Relaxed structures from a DFT study of the etch step (*O)SiF3 + HBr(g) → *OH + SiBrF3(g) (HBr breaking the last Si-O back bond; once the site has reacted with 1 HF) on α-quartz SiO2(0001) with 9.7 geminal silanols per nm²

They can include metastable forms, forms that only their symmetry keeps from distorting, and reference structures, such as a clean host or a free molecule. Many lattices were held, and may come from another functional. Learned potentials proposed many of the starting structures, and made any amorphous part.

A slab (28 H, 82 O and 34 Si atoms), relaxed in r2SCAN+rVV10 with the first 56 atoms held:
144
Lattice="12.8783 0 0 -6.4392 11.153 0 0 0 25" pbc="T T F"
O 4.898 0.035 6
H 0.004 0.703 6.009
O 0.299 1.628 6
H 8.283 2.296 6.009
O 8.578 3.221 6
H 3.683 3.89 6.009
O 3.978 4.815 6
H -0.916 5.483 6.009
O -0.621 6.408 6
H 7.363 7.076 6.009
O 7.658 8.001 6
H 2.764 8.669 6.009
O 3.058 9.595 6
H -1.836 10.263 6.009
H 6.634 0.006 6.192
H 2.035 1.599 6.192
H 10.314 3.192 6.192
H 5.714 4.786 6.192
H 1.115 6.379 6.192
H -3.484 7.972 6.192
H 4.794 9.565 6.192
O 7.541 0.274 6.441
O 2.942 1.867 6.441
O -1.658 3.46 6.441
O 6.621 5.053 6.441
O 2.022 6.647 6.441
O -2.578 8.24 6.441
O 5.701 9.833 6.441
Si 4.106 0.968 7.098
Si -0.493 2.562 7.098
Si 7.786 4.155 7.098
Si 3.187 5.748 7.098
Si -1.413 7.341 7.098
Si 6.866 8.935 7.098
Si 2.267 10.528 7.098
O 9.677 0.513 7.697
O 5.077 2.107 7.697
O 0.478 3.7 7.697
O 8.757 5.293 7.697
O 4.157 6.887 7.697
O -0.442 8.48 7.697
O -5.042 10.073 7.697
O -0.869 1.538 8.291
O 7.41 3.131 8.291
O 2.81 4.724 8.291
O -1.789 6.317 8.291
O 6.49 7.911 8.291
O 1.891 9.504 8.291
O -2.709 11.097 8.291
Si 10.744 0.739 8.89
Si 6.144 2.333 8.89
Si 1.545 3.926 8.89
Si -3.054 5.519 8.89
Si 5.225 7.113 8.89
Si 0.625 8.706 8.89
Si -3.974 10.299 8.89
O 6.658 0.913 9.451
O 2.056 2.528 9.53
O 10.294 4.105 9.496
O 5.694 5.691 9.483
O 1.085 7.286 9.499
O -3.492 8.878 9.465
O 4.785 10.471 9.479
O 10.048 1.572 10.085
O 5.475 3.157 10.107
O 0.846 4.757 10.083
O 9.132 6.378 10.092
O 4.514 7.938 10.08
O -0.054 9.544 10.087
O -4.647 11.137 10.097
Si 1.761 1.472 10.724
Si 9.999 3.063 10.697
Si 5.42 4.658 10.695
Si 0.806 6.243 10.701
Si -3.754 7.877 10.703
Si 4.456 9.435 10.675
Si -0.1 11.047 10.662
O 4.864 0.137 11.252
O 0.284 1.703 11.338
O 8.539 3.282 11.35
O 2.985 9.68 11.295
O 3.959 4.844 11.36
O -0.646 6.422 11.386
O 7.724 8.206 11.441
O 7.428 0.127 11.837
O -1.751 3.279 11.834
O 6.553 4.918 11.819
O 1.946 6.46 11.83
O -2.589 8.115 11.794
O 5.547 9.631 11.841
O 2.851 1.623 11.92
Si 2.322 10.607 12.445
Si 4.171 0.888 12.505
Si -0.435 2.609 12.468
Si 7.848 4.219 12.477
Si 3.248 5.773 12.478
Si -1.334 7.387 12.488
Si 6.871 9.032 12.535
O 9.819 0.568 12.933
O 0.608 3.729 12.977
O 8.929 5.298 12.988
O 4.3 6.869 12.998
O -0.23 8.462 12.964
O 5.218 1.946 13.126
O -5.133 10.281 13.135
H -3.472 10.54 13.595
O -2.605 10.987 13.702
O -0.83 1.713 13.758
O 7.378 3.361 13.76
O 2.803 4.916 13.783
O -1.835 6.612 13.809
O 6.464 8.107 13.787
O 1.931 9.741 13.754
H -5.667 10.806 13.752
Si 10.762 0.838 14.233
Si 6.185 2.434 14.328
Si 1.494 4.112 14.275
Si -3.027 5.619 14.294
Si 5.221 7.212 14.293
Si 0.638 8.903 14.257
H -1.202 10.07 14.744
O -2.154 4.357 14.847
O 5.028 10.685 14.852
O 2.156 2.83 15.046
O 5.959 5.959 14.991
O 7.005 1.268 15.097
H 10.314 3.519 15.141
O 1.317 7.707 15.108
H 4.6 9.842 15.103
O -0.333 9.879 15.148
H -0.388 4.843 15.207
H 5.558 5.09 15.197
H 6.642 0.369 15.254
H 8.936 1.585 15.303
O 9.899 1.746 15.283
H 4.306 3.156 15.313
O 5.257 3.35 15.323
O 0.575 5.033 15.257
H 7.973 6.262 15.328
H 0.9 6.835 15.258
H 3.337 7.923 15.301
O 4.295 8.101 15.309
O 8.937 6.288 15.438
H 1.593 2.308 15.625
